Relaxed structures from a DFT study of the bcc Mo(110) / about 7 Å of melt-quenched Mo2O5 / bcc Mo(110) junction

They can include metastable forms and reference structures, such as a clean host or a free molecule. Learned potentials proposed many of the starting structures, and made any amorphous part.

One of the parted halves (Mo67O17, net moment 1.1 μB), relaxed in r2SCAN with the first 24 atoms held:
84
Lattice="8.9118 0 0 -4.4559 9.4524 0 0 0 39" pbc="T T F"
Mo 2.819 0.87 29.793
Mo 7.275 0.87 29.793
Mo 0.591 2.446 29.793
Mo 5.047 2.446 29.793
Mo -1.637 4.021 29.793
Mo 2.819 4.021 29.793
Mo 0.591 5.597 29.793
Mo 5.047 5.597 29.793
Mo -1.637 7.172 29.793
Mo 2.819 7.172 29.793
Mo -3.865 8.747 29.793
Mo 0.591 8.747 29.793
Mo 0.591 0.87 32.021
Mo 5.047 0.87 32.021
Mo 2.819 2.446 32.021
Mo 7.275 2.446 32.021
Mo 0.591 4.021 32.021
Mo 5.047 4.021 32.021
Mo -1.637 5.597 32.021
Mo 2.819 5.597 32.021
Mo 0.591 7.172 32.021
Mo 5.047 7.172 32.021
Mo -1.637 8.747 32.021
Mo 2.819 8.747 32.021
O 3.913 7.173 18.923
O 0.81 7.866 18.983
O -2.126 5.668 19.205
O 1.153 5.46 19.443
O -1.712 8.507 19.511
O 5.598 0.826 19.781
Mo -0.473 6.608 19.754
Mo -3.584 8.298 19.923
O -0.618 2.534 19.995
Mo 5.171 6.147 20.022
Mo 2.061 7.213 20.417
Mo 0.078 8.934 20.548
Mo 0.518 4.122 20.609
O 3.253 8.901 20.714
Mo 7.116 1.394 20.8
O 3.625 6.488 21.468
O -1.034 7.075 21.702
O 3.461 0.796 21.811
O 5.712 2.495 21.796
O -3.338 8.833 21.825
O 1.143 2.48 21.882
O 3.369 3.928 21.861
O -0.993 4.137 21.948
O 5.703 5.488 21.873
Mo 2.606 8.812 22.799
Mo 2.608 5.553 22.924
Mo 4.918 7.144 23.041
Mo 0.379 0.902 23.087
Mo 5.044 0.878 23.084
Mo 2.736 2.457 23.106
Mo 4.922 4.026 23.132
Mo 0.53 7.202 23.096
Mo -1.733 8.775 23.107
Mo 7.175 2.516 23.215
Mo -1.681 5.672 23.169
Mo 0.519 3.97 23.271
Mo 2.815 7.173 25.232
Mo 2.793 0.848 25.313
Mo 7.246 0.856 25.324
Mo 2.814 4.006 25.333
Mo 0.577 5.627 25.35
Mo 5.001 5.597 25.299
Mo -3.921 8.743 25.281
Mo 0.586 8.732 25.282
Mo 0.577 2.426 25.388
Mo 5.019 2.439 25.362
Mo -1.659 4.044 25.407
Mo -1.667 7.186 25.357
Mo 0.589 0.863 27.569
Mo 5.045 0.874 27.571
Mo 2.818 2.447 27.581
Mo 7.275 2.445 27.582
Mo 0.604 4.024 27.586
Mo 5.038 4.026 27.575
Mo -1.643 5.607 27.571
Mo 2.823 5.612 27.554
Mo 0.604 7.18 27.557
Mo 5.036 7.178 27.556
Mo -1.636 8.748 27.554
Mo 2.81 8.745 27.551
